Relaxed structures from a DFT study of interstitial Ir in Si (Fd-3m)

They can include metastable forms and reference structures, such as a clean host or a free molecule. Learned potentials proposed many of the starting structures, and made any amorphous part.

A periodic cell (IrSi256, net moment 1 μB), relaxed in HSE06:
257
Lattice="-10.8781 10.8781 10.8781 10.8781 -10.8781 10.8781 10.8781 10.8781 -10.8781" pbc="T T T"
Si 9.514 9.524 -9.513
Si 10.874 8.159 -8.16
Si 8.155 10.881 -8.155
Si 6.803 9.512 -6.798
Si 12.237 9.513 -6.8
Si 6.823 14.93 -6.806
Si 5.44 5.44 -5.441
Si 10.88 5.443 -5.44
Si 8.161 8.155 -5.44
Si 5.446 10.868 -5.438
Si 4.081 4.082 -4.081
Si 9.522 4.087 -4.079
Si 6.798 6.8 -4.081
Si 12.242 6.799 -4.08
Si 4.077 9.519 -4.079
Si 9.521 9.515 -4.081
Si 6.804 12.23 -4.079
Si 4.095 14.935 -4.097
Si 5.44 2.723 -2.719
Si 16.317 2.719 -2.718
Si 2.72 5.44 -2.72
Si 8.156 5.443 -2.719
Si 13.6 5.432 -2.726
Si 5.437 8.158 -2.721
Si 10.88 8.157 -2.721
Si 2.717 10.876 -2.716
Si 8.163 10.873 -2.719
Si 5.445 13.588 -2.719
Si 2.732 16.265 -2.721
Si 4.079 1.371 -1.351
Si 14.958 1.361 -1.358
Si 20.391 1.36 -1.361
Si 1.36 4.089 -1.352
Si 6.799 4.082 -1.358
Si 12.244 4.052 -1.385
Si 17.672 4.081 -1.356
Si 4.08 6.799 -1.359
Si 9.519 6.801 -1.36
Si 1.359 9.516 -1.358
Si 6.799 9.515 -1.361
Si 4.079 12.234 -1.357
Si 1.361 14.939 -1.351
Si 4.069 17.671 -1.374
Si -0.005 0.016 0.014
Si 2.72 2.729 0.007
Si 8.157 2.71 -0.007
Si 13.602 2.72 0.003
Si 19.034 2.719 -0.001
Si 0.001 5.444 0.004
Si 5.442 5.444 0.003
Si 10.88 5.404 -0.042
Si 16.311 5.437 0.005
Si 2.719 8.157 0
Si 8.162 8.164 0.007
Si -0.001 10.878 0
Si 5.44 10.875 0.001
Si 2.719 13.587 0.01
Si 0.001 16.313 0
Si 2.717 19.033 -0.003
Si 12.245 1.34 1.345
Si 9.535 4.057 1.343
Si 12.232 6.771 1.293
Si 9.488 9.598 1.341
Si 9.517 -1.36 1.361
Si 1.362 1.368 1.367
Si 6.795 1.356 1.359
Si 17.674 1.361 1.358
Si -1.356 4.076 1.356
Si 4.081 4.086 1.364
Si 14.94 4.096 1.377
Si 1.36 6.801 1.362
Si 6.812 6.793 1.369
Si -1.361 9.521 1.36
Si 4.082 9.514 1.36
Si 1.36 12.23 1.366
Si 6.789 12.249 1.359
Si -1.359 14.954 1.359
Si 4.074 14.964 1.357
Si 1.356 17.678 1.359
Si 10.77 8.098 2.545
Si 10.876 -2.72 2.72
Si 16.316 -2.722 2.723
Si 2.716 -0.007 2.717
Si 8.154 -0.002 2.721
Si 13.602 -0.011 2.714
Si 0.001 2.722 2.724
Si 5.428 2.709 2.719
Si 10.88 2.684 2.701
Si 16.313 2.72 2.714
Si -2.714 5.432 2.716
Si 2.719 5.443 2.723
Si 8.159 5.387 2.705
Si 13.568 5.465 2.748
Si -0.001 8.16 2.717
Si 5.441 8.155 2.721
Si -2.72 10.882 2.72
Si 2.721 10.871 2.722
Si 8.137 10.906 2.743
Si 0.001 13.596 2.72
Si 5.431 13.607 2.718
Si -2.719 16.315 2.718
Si 2.715 16.321 2.719
Si 9.413 6.826 4.04
Si 4.076 -4.077 4.078
Si 9.516 -4.078 4.078
Si 14.955 -4.079 4.081
Si 6.795 -1.362 4.079
Si 12.238 -1.363 4.078
Si 14.971 1.34 4.071
Si -1.351 1.352 4.08
Si 4.072 1.352 4.078
Si 9.516 1.354 4.081
Si 12.25 4.016 4.066
Si 1.36 4.082 4.081
Si 6.789 4.061 4.077
Si -1.36 6.799 4.074
Si 4.079 6.8 4.082
Si -4.077 9.522 4.081
Si 1.36 9.513 4.079
Si 6.773 9.533 4.087
Si -1.359 12.24 4.08
Si 4.071 12.246 4.076
Si -4.079 14.958 4.078
Si 1.357 14.96 4.078
Si -1.36 17.675 4.078
Ir 11.721 7.4 4.595
Si 5.434 -5.434 5.437
Si 10.875 -5.435 5.442
Si 2.721 -2.718 5.439
Si 8.158 -2.72 5.437
Si 13.597 -2.72 5.44
Si 0.005 -0.006 5.439
Si 5.438 0 5.439
Si 10.878 -0.005 5.438
Si -2.705 2.705 5.441
Si 2.718 2.718 5.437
Si 8.157 2.718 5.44
Si 13.615 2.684 5.436
Si 10.883 5.334 5.433
Si -5.398 5.404 5.436
Si 0 5.443 5.436
Si 5.438 5.435 5.437
Si -2.719 8.157 5.436
Si 2.72 8.159 5.442
Si 8.117 8.171 5.446
Si -5.424 10.906 5.432
Si -0.001 10.872 5.433
Si 5.424 10.894 5.443
Si -2.712 13.608 5.439
Si 2.714 13.601 5.436
Si 9.511 -6.787 6.805
Si 6.798 -4.077 6.796
Si 12.238 -4.078 6.8
Si 4.078 -1.357 6.799
Si 9.518 -1.363 6.798
Si 1.358 1.362 6.797
Si 6.799 1.357 6.802
Si 12.235 1.354 6.8
Si -1.362 4.087 6.794
Si 4.079 4.076 6.797
Si 9.491 4.091 6.826
Si -4.081 6.801 6.797
Si 1.36 6.797 6.798
Si 6.776 6.806 6.807
Si -1.36 9.515 6.795
Si 4.073 9.524 6.802
Si 9.531 9.505 6.785
Si -6.781 9.598 6.829
Si 1.358 12.23 6.789
Si 6.799 12.238 6.803
Si -4.067 12.252 6.799
Si 4.082 14.954 6.794
Si 12.276 6.826 6.903
Si -0.001 2.73 8.15
Si 8.167 10.868 8.149
Si -0.003 13.583 8.143
Si 10.869 -8.139 8.173
Si 8.152 -5.432 8.164
Si 5.44 -2.719 8.153
Si 10.879 -2.72 8.158
Si 2.718 0.004 8.158
Si 8.157 -0.005 8.159
Si 5.439 2.718 8.159
Si 10.876 2.718 8.159
Si -2.722 5.443 8.16
Si 2.72 5.437 8.157
Si 8.142 5.462 8.174
Si -5.447 8.164 8.154
Si -0.001 8.155 8.155
Si 5.426 8.164 8.167
Si 10.87 8.171 8.199
Si -2.721 10.873 8.153
Si 2.715 10.881 8.161
Si 4.085 -4.085 9.507
Si 9.52 -4.077 9.518
Si 1.357 -1.356 9.515
Si 6.798 -1.363 9.518
Si -1.361 1.374 9.505
Si 4.079 1.359 9.521
Si 9.515 1.357 9.517
Si -4.082 4.082 9.517
Si 1.36 4.08 9.517
Si 6.794 4.08 9.522
Si -1.36 6.8 9.518
Si 4.073 6.799 9.521
Si 9.509 6.806 9.54
Si -9.527 9.533 9.543
Si -4.08 9.515 9.517
Si 1.358 9.512 9.513
Si 6.8 9.52 9.516
Si -1.361 12.23 9.512
Si 2.724 -2.725 10.856
Si 8.163 -2.719 10.876
Si 0.006 0.028 10.862
Si 5.438 -0.005 10.879
Si -2.721 2.723 10.876
Si 2.722 2.724 10.879
Si 8.157 2.718 10.878
Si -5.443 5.444 10.874
Si 0.001 5.44 10.876
Si 5.437 5.443 10.879
Si -2.72 8.158 10.879
Si 2.715 8.156 10.879
Si 8.149 8.164 10.89
Si -5.441 10.875 10.876
Si -0.002 10.868 10.87
Si 5.44 10.876 10.876
Si 6.809 -4.085 12.231
Si 4.085 -1.381 12.231
Si 1.365 1.365 12.241
Si 6.795 1.359 12.238
Si -1.359 4.082 12.235
Si 4.078 4.085 12.238
Si -4.081 6.799 12.236
Si 1.357 6.8 12.239
Si 6.795 6.799 12.243
Si -6.8 9.514 12.234
Si 4.083 9.512 12.233
Si 5.46 -2.725 13.592
Si 2.732 -0.016 13.584
Si 0.001 2.726 13.597
Si 5.437 2.724 13.594
Si -2.72 5.44 13.596
Si 2.717 5.442 13.599
Si -5.44 8.157 13.597
Si 4.145 -4.107 14.962
Si 1.341 -1.264 14.976
Si -1.376 1.395 14.965
Si 4.075 1.365 14.951
Si -4.088 4.089 14.956
Si 1.357 4.086 14.959
Si -0.019 0.054 16.335
Si -2.735 2.74 16.326
Si 2.719 2.726 16.315
Si 2.893 -2.78 16.424
Si 1.351 1.395 17.692
Si 2.695 0.028 19.057

A periodic cell (IrSi256, charge -1), relaxed in HSE06:
257
Lattice="-10.8781 10.8781 10.8781 10.8781 -10.8781 10.8781 10.8781 10.8781 -10.8781" pbc="T T T"
Si 9.513 9.523 -9.514
Si 10.876 8.16 -8.159
Si 8.155 10.881 -8.156
Si 9.519 6.801 -6.799
Si 6.799 9.517 -6.797
Si 12.235 9.517 -6.799
Si 5.441 5.441 -5.439
Si 10.876 5.442 -5.438
Si 8.159 8.158 -5.438
Si 13.594 8.159 -5.438
Si 5.441 10.875 -5.439
Si 9.517 4.083 -4.077
Si 6.798 6.801 -4.078
Si 12.239 6.797 -4.077
Si 9.521 9.515 -4.078
Si 6.805 12.231 -4.079
Si 4.1 14.936 -4.097
Si 8.158 5.443 -2.716
Si 13.603 5.433 -2.723
Si 5.435 8.161 -2.722
Si 10.88 8.156 -2.716
Si 8.162 10.874 -2.719
Si 5.447 13.589 -2.719
Si 2.768 16.269 -2.701
Si 4.076 1.362 -1.358
Si 14.958 1.362 -1.357
Si 1.358 4.087 -1.354
Si 6.796 4.079 -1.361
Si 12.24 4.073 -1.367
Si 17.674 4.078 -1.357
Si 4.073 6.798 -1.367
Si 9.517 6.802 -1.354
Si 6.798 9.515 -1.362
Si 12.234 9.519 -1.354
Si 4.079 12.237 -1.358
Si 1.363 14.945 -1.356
Si -0.004 0.012 0.013
Si 2.718 2.723 0.003
Si 8.157 2.711 -0.009
Si 13.6 2.723 0.003
Si 19.037 2.713 -0.007
Si 0 5.444 0.003
Si 5.429 5.44 -0.007
Si 10.888 5.436 -0.01
Si 16.313 5.436 0.003
Si 13.6 8.148 -0.01
Si 2.717 8.159 -0.002
Si 8.159 8.169 0.006
Si -0.004 10.876 0.003
Si 5.44 10.877 -0.001
Si 10.867 10.877 0.006
Si 2.718 13.591 0.009
Si 0.002 16.315 -0.001
Si 9.536 4.058 1.338
Si 6.794 6.795 1.347
Si 12.232 6.804 1.349
Si 9.517 -1.357 1.363
Si 1.358 1.366 1.368
Si 6.796 1.359 1.359
Si 12.24 1.353 1.354
Si 17.674 1.362 1.359
Si 4.076 4.081 1.361
Si 14.943 4.093 1.373
Si 1.358 6.803 1.363
Si -1.363 9.519 1.363
Si 4.08 9.515 1.358
Si 9.509 9.527 1.379
Si 1.359 12.231 1.365
Si 6.796 12.24 1.362
Si -1.357 14.955 1.358
Si 4.077 14.959 1.362
Si 1.358 17.678 1.359
Si 5.441 -2.719 2.721
Si 10.877 -2.718 2.722
Si 16.313 -2.72 2.725
Si 2.717 -0.005 2.718
Si 8.158 0.004 2.723
Si 13.603 -0.003 2.714
Si 0 2.723 2.725
Si 5.429 2.713 2.72
Si 10.888 2.71 2.716
Si 16.313 2.723 2.717
Si 2.718 5.442 2.722
Si 8.139 5.39 2.671
Si 13.581 5.455 2.735
Si -0.003 8.16 2.722
Si 5.439 8.156 2.717
Si 10.872 8.164 2.679
Si -2.724 10.878 2.723
Si 2.72 10.873 2.721
Si 8.149 10.887 2.731
Si -0.001 13.595 2.721
Si 5.435 13.601 2.72
Si -2.715 16.319 2.718
Si 2.716 16.32 2.72
Si 9.382 6.759 4.039
Si 4.075 -4.076 4.08
Si 9.519 -4.079 4.081
Si 14.954 -4.079 4.083
Si 6.798 -1.359 4.081
Si 12.239 -1.358 4.077
Si -1.359 1.359 4.081
Si 4.073 1.353 4.079
Si 9.517 1.366 4.082
Si 14.963 1.353 4.077
Si -4.073 4.073 4.077
Si 1.358 4.082 4.083
Si 6.793 4.066 4.075
Si 12.232 4.068 4.084
Si -1.363 6.797 4.077
Si 4.079 6.8 4.08
Si 1.359 9.517 4.081
Si 6.775 9.533 4.082
Si -1.362 12.238 4.081
Si 4.07 12.244 4.08
Si -4.073 14.963 4.079
Si 1.355 14.961 4.08
Ir 11.283 7.753 5.033
Si 5.435 -5.434 5.438
Si 10.876 -5.44 5.441
Si 8.159 -2.719 5.438
Si 13.594 -2.718 5.44
Si 0 -0.002 5.44
Si 5.435 -0.002 5.442
Si 10.88 0.003 5.436
Si -2.717 2.717 5.439
Si 2.717 2.717 5.439
Si 8.159 2.726 5.449
Si 13.6 2.71 5.429
Si -5.43 5.436 5.429
Si -0.003 5.442 5.44
Si 5.439 5.436 5.436
Si 10.872 5.399 5.444
Si 8.106 8.148 5.428
Si -2.724 8.156 5.436
Si 2.719 8.16 5.441
Si -5.446 10.877 5.449
Si -0.002 10.877 5.438
Si 5.426 10.89 5.442
Si -2.718 13.601 5.442
Si 2.713 13.601 5.438
Si 9.569 9.467 6.747
Si 9.513 -6.795 6.803
Si 6.799 -4.077 6.797
Si 12.235 -4.079 6.797
Si 4.075 -1.36 6.801
Si 9.521 -1.358 6.795
Si 14.953 -1.357 6.799
Si 1.357 1.36 6.8
Si 6.798 1.358 6.796
Si 12.234 1.366 6.799
Si -1.363 4.083 6.799
Si 4.08 4.077 6.795
Si 9.509 4.099 6.807
Si -4.086 6.802 6.8
Si 1.359 6.801 6.797
Si 6.775 6.802 6.813
Si -1.362 9.515 6.795
Si 4.074 9.523 6.803
Si -4.078 12.238 6.796
Si 1.357 12.237 6.797
Si 6.808 12.228 6.801
Si 4.084 14.952 6.797
Si 12.277 6.759 6.934
Si 8.191 10.845 8.126
Si 10.875 -8.146 8.17
Si 8.155 -5.436 8.162
Si 13.595 -5.44 8.153
Si 5.441 -2.719 8.155
Si 10.878 -2.719 8.157
Si 2.715 0 8.162
Si 8.162 0.001 8.154
Si 13.593 0.004 8.159
Si -0.004 2.723 8.156
Si 5.44 2.719 8.157
Si 10.867 2.726 8.157
Si -2.724 5.443 8.159
Si 2.72 5.441 8.153
Si 8.149 5.451 8.167
Si 10.888 8.148 8.21
Si -5.446 8.169 8.157
Si -0.002 8.158 8.157
Si 5.426 8.161 8.17
Si -2.721 10.874 8.154
Si 2.716 10.881 8.162
Si -5.44 13.596 8.157
Si -0.001 13.595 8.155
Si 5.445 13.591 8.157
Si 4.085 -4.082 9.512
Si 9.519 -4.077 9.517
Si 6.805 -1.359 9.511
Si 12.235 -1.358 9.518
Si -1.358 1.36 9.516
Si 4.079 1.362 9.517
Si 9.521 1.358 9.518
Si -4.079 4.079 9.52
Si 1.359 4.085 9.511
Si 6.796 4.082 9.52
Si -6.786 6.795 9.523
Si -1.362 6.801 9.519
Si 4.071 6.799 9.524
Si 9.503 6.802 9.541
Si -9.522 9.533 9.541
Si -4.078 9.515 9.518
Si 1.357 9.517 9.517
Si 6.808 9.521 9.508
Si -1.361 12.231 9.511
Si 9.515 12.228 9.508
Si 8.161 -2.719 10.875
Si 5.447 0 10.869
Si -2.719 2.718 10.878
Si 2.718 2.729 10.871
Si 8.159 2.719 10.877
Si -5.433 5.44 10.887
Si -0.001 5.441 10.876
Si 5.435 5.44 10.881
Si -8.157 8.156 10.877
Si -2.718 8.161 10.881
Si 2.713 8.158 10.882
Si 8.146 8.161 10.891
Si -5.439 10.877 10.877
Si -0.001 10.875 10.875
Si 5.445 10.877 10.871
Si 9.52 -6.804 12.233
Si 6.805 -4.082 12.232
Si 4.1 -1.378 12.216
Si 1.363 1.364 12.224
Si 6.799 1.362 12.237
Si -1.357 4.078 12.236
Si 4.077 4.082 12.239
Si -4.073 6.799 12.244
Si 1.355 6.8 12.241
Si 6.792 6.799 12.246
Si -6.798 9.515 12.237
Si 4.084 9.516 12.233
Si 2.767 0.019 13.549
Si 8.161 -5.445 13.592
Si 5.448 -2.73 13.595
Si 0.002 2.719 13.595
Si 5.445 2.729 13.598
Si -2.715 5.438 13.599
Si 2.716 5.44 13.6
Si 1.399 -1.224 14.918
Si 4.089 -4.074 14.962
Si 6.792 -1.359 14.96
Si -1.375 1.383 14.96
Si 4.092 1.364 14.953
Si -4.086 4.087 14.958
Si 1.358 4.079 14.958
Si 2.759 -2.714 16.322
Si 0.01 0.052 16.306
Si -2.732 2.732 16.32
Si 2.721 2.719 16.314
Si 4.059 -1.351 17.686
Si 1.356 1.383 17.691
Si 4.081 4.078 17.673
Si 2.707 0.008 19.045

A periodic cell (IrSi256, charge +1), relaxed in DD-r2SCAN (8.5% exact exchange):
257
Lattice="-10.8755 10.8755 10.8755 10.8755 -10.8755 10.8755 10.8755 10.8755 -10.8755" pbc="T T T"
Si 9.521 9.516 -9.513
Si 10.879 8.156 -8.152
Si 8.157 10.872 -8.157
Si 9.514 6.798 -6.8
Si 6.8 9.515 -6.8
Si 6.789 14.949 -6.787
Si 8.156 8.157 -5.44
Si 13.592 8.156 -5.431
Si 5.448 10.882 -5.444
Si 10.868 10.879 -5.441
Si 5.43 16.312 -5.429
Si 14.925 4.061 -4.057
Si 6.801 6.796 -4.083
Si 12.223 6.799 -4.079
Si 4.096 9.523 -4.085
Si 9.511 9.519 -4.081
Si 6.8 12.238 -4.077
Si 4.076 14.952 -4.073
Si 5.441 2.716 -2.717
Si 2.737 5.439 -2.719
Si 8.155 5.437 -2.723
Si 13.551 5.419 -2.717
Si 5.447 8.16 -2.722
Si 10.865 8.157 -2.719
Si 2.748 10.898 -2.733
Si 8.156 10.878 -2.719
Si 5.445 13.6 -2.718
Si 2.723 16.32 -2.716
Si 4.078 1.36 -1.36
Si 17.613 3.997 -1.354
Si 1.377 4.08 -1.362
Si 6.799 4.079 -1.362
Si 4.094 6.799 -1.361
Si 9.51 6.797 -1.359
Si 1.414 9.543 -1.361
Si 6.8 9.521 -1.358
Si 12.223 9.517 -1.361
Si 4.093 12.247 -1.356
Si 1.37 14.965 -1.355
Si 12.211 4.063 -1.349
Si 14.887 6.77 -1.332
Si 0.005 -0.003 0.002
Si 5.434 0.001 0.001
Si 2.726 2.721 0.008
Si 8.154 2.72 -0.004
Si 13.586 2.716 0.006
Si 19.026 2.697 0.001
Si -0.008 5.426 0.012
Si 5.445 5.437 0.001
Si 10.86 5.434 0.004
Si 2.737 8.157 -0.001
Si 8.155 8.161 0.001
Si 13.551 8.155 0.019
Si 0.026 10.893 -0.025
Si 5.441 10.88 0.004
Si 2.729 13.602 0.001
Si 2.717 19.031 -0.001
Si 4.073 -1.359 1.358
Si 17.664 1.349 1.364
Si 1.357 1.363 1.36
Si 6.797 1.363 1.352
Si 12.23 1.358 1.362
Si 4.09 4.076 1.362
Si 9.507 4.075 1.363
Si 14.952 4.08 1.358
Si 1.377 6.799 1.357
Si 6.799 6.8 1.359
Si 12.211 6.787 1.375
Si -1.27 9.525 1.374
Si 4.087 9.519 1.366
Si 9.515 9.52 1.362
Si 1.371 12.243 1.36
Si 6.8 12.242 1.366
Si 4.085 14.96 1.364
Si 1.349 17.673 1.352
Si 2.718 0.002 2.72
Si 8.163 0.01 2.703
Si 13.597 0.003 2.717
Si -0.007 2.724 2.714
Si 5.445 2.716 2.722
Si 10.872 2.719 2.719
Si 16.311 2.721 2.717
Si -2.725 5.437 2.741
Si 2.726 5.43 2.717
Si 8.154 5.442 2.718
Si 13.586 5.432 2.722
Si 0.033 8.142 2.742
Si 5.441 8.155 2.722
Si 10.863 8.159 2.728
Si 2.723 10.877 2.72
Si 8.154 10.88 2.724
Si -0.005 13.59 2.714
Si 5.441 13.603 2.73
Si 2.702 16.311 2.706
Si 1.359 -1.353 4.084
Si 12.24 -1.354 4.075
Si 6.802 -1.346 4.051
Si -1.366 1.364 4.074
Si 4.079 1.36 4.078
Si 9.516 1.362 4.076
Si 14.956 1.361 4.077
Si 1.357 4.078 4.075
Si 6.797 4.086 4.075
Si 12.23 4.076 4.08
Si -1.356 6.797 4.086
Si 4.078 6.798 4.078
Si 9.51 6.798 4.084
Si 14.914 6.788 4.113
Si -4.079 9.511 4.081
Si 1.377 9.517 4.093
Si 6.798 9.515 4.08
Si 12.224 9.517 4.086
Si -1.362 12.228 4.072
Si 4.081 12.238 4.082
Si 1.353 14.952 4.075
Si 4.05 17.679 4.062
Si 10.902 -5.412 5.42
Si 8.185 -2.697 5.381
Si 13.624 -2.705 5.416
Si 5.461 0.01 5.428
Si 10.875 0.003 5.435
Si -2.718 2.72 5.441
Si 2.718 2.718 5.436
Si 8.163 2.735 5.428
Si 13.597 2.721 5.435
Si 0.005 5.436 5.441
Si 5.434 5.437 5.437
Si 10.876 5.442 5.438
Si -2.721 8.153 5.441
Si 2.73 8.155 5.447
Si 8.153 8.156 5.441
Si -5.436 10.876 5.438
Si -0.007 10.868 5.435
Si 5.44 10.875 5.437
Si 10.868 10.878 5.445
Si -2.721 13.59 5.434
Si 2.704 13.587 5.435
Si -5.434 16.31 5.433
Si -0.006 16.313 5.432
Si 5.363 16.305 5.435
Si 13.573 8.161 5.459
Si 6.845 -4.113 6.669
Si 12.29 -4.077 6.77
Si 9.517 -1.359 6.797
Si 4.107 -1.35 6.788
Si 1.359 1.354 6.791
Si 6.802 1.387 6.784
Si 12.24 1.363 6.792
Si -1.355 4.075 6.797
Si 4.073 4.08 6.797
Si 9.521 4.085 6.796
Si -4.078 6.791 6.799
Si 1.361 6.798 6.799
Si 6.794 6.797 6.796
Si 12.223 6.798 6.811
Si -6.79 9.51 6.798
Si -1.363 9.512 6.799
Si 4.086 9.516 6.804
Si 9.512 9.514 6.801
Si -4.077 12.233 6.798
Si 1.348 12.227 6.797
Si 6.796 12.233 6.803
Si -6.788 14.948 6.794
Si -1.361 14.951 6.794
Si 8.019 -5.639 8.017
Si 10.966 -2.673 8.11
Si 8.185 0.057 8.135
Si 5.362 -2.756 8.195
Si 2.717 -0.007 8.157
Si 0.004 2.715 8.157
Si 5.432 2.722 8.157
Si 10.897 2.737 8.151
Si -2.716 5.433 8.157
Si 2.717 5.439 8.158
Si 8.155 5.438 8.153
Si -0.008 8.149 8.156
Si -5.433 8.153 8.158
Si 5.443 8.155 8.16
Si 10.867 8.157 8.165
Si -8.146 10.866 8.159
Si -2.722 10.872 8.157
Si 2.697 10.854 8.152
Si 8.155 10.872 8.16
Si 5.386 13.538 8.16
Si -0.012 13.585 8.155
Ir 7.509 -3.541 8.98
Si 9.668 -4.034 9.469
Si -1.362 1.362 9.516
Si 4.05 1.376 9.51
Si 9.538 1.391 9.51
Si -4.076 4.082 9.517
Si 1.349 4.086 9.515
Si 6.796 4.079 9.513
Si -6.794 6.8 9.517
Si -1.367 6.797 9.517
Si 4.081 6.796 9.513
Si 9.508 6.797 9.517
Si -9.515 9.514 9.516
Si -4.082 9.517 9.517
Si 1.348 9.503 9.516
Si 6.798 9.514 9.522
Si -1.366 12.23 9.516
Si 4.039 12.2 9.526
Si 9.52 12.227 9.516
Si 6.844 -1.231 9.55
Si 5.438 -5.43 10.868
Si -0.006 0.006 10.876
Si 5.363 0.004 10.885
Si -2.72 2.721 10.876
Si 2.702 2.732 10.878
Si 8.153 2.718 10.871
Si -5.435 5.441 10.875
Si -0.008 5.442 10.877
Si 5.44 5.438 10.872
Si 10.867 5.436 10.871
Si -2.721 8.16 10.876
Si 2.723 8.154 10.869
Si 8.16 8.157 10.88
Si 0 10.875 10.871
Si 5.43 10.867 10.877
Si 8.018 -2.579 11.077
Si 9.489 -6.798 12.236
Si 6.796 1.339 12.216
Si 1.353 1.363 12.237
Si -1.364 4.079 12.237
Si 4.085 4.074 12.229
Si 9.512 4.076 12.234
Si -4.08 6.801 12.234
Si 1.37 6.793 12.224
Si 6.8 6.796 12.232
Si -1.355 9.517 12.229
Si 4.076 9.511 12.237
Si 6.738 -4.084 12.316
Si 4.049 -1.38 12.253
Si 2.704 0.003 13.602
Si 8.157 -0.016 13.581
Si -0.005 2.723 13.598
Si 5.441 2.708 13.586
Si -2.722 5.442 13.595
Si 2.729 5.437 13.587
Si 8.156 5.437 13.592
Si -5.443 8.156 13.591
Si 0.021 8.163 13.576
Si 5.445 8.156 13.588
Si 5.386 -2.722 13.651
Si 1.371 4.078 14.946
Si 6.8 4.072 14.947
Si -1.338 6.804 14.922
Si 4.093 6.794 14.942
Si -1.362 1.366 14.961
Si 4.081 1.356 14.951
Si -4.08 4.097 14.975
Si -2.718 2.733 16.33
Si 2.723 2.718 16.312
Si 1.377 1.344 17.671
Si -1.27 4.064 17.663
Si 0.033 2.696 19.047
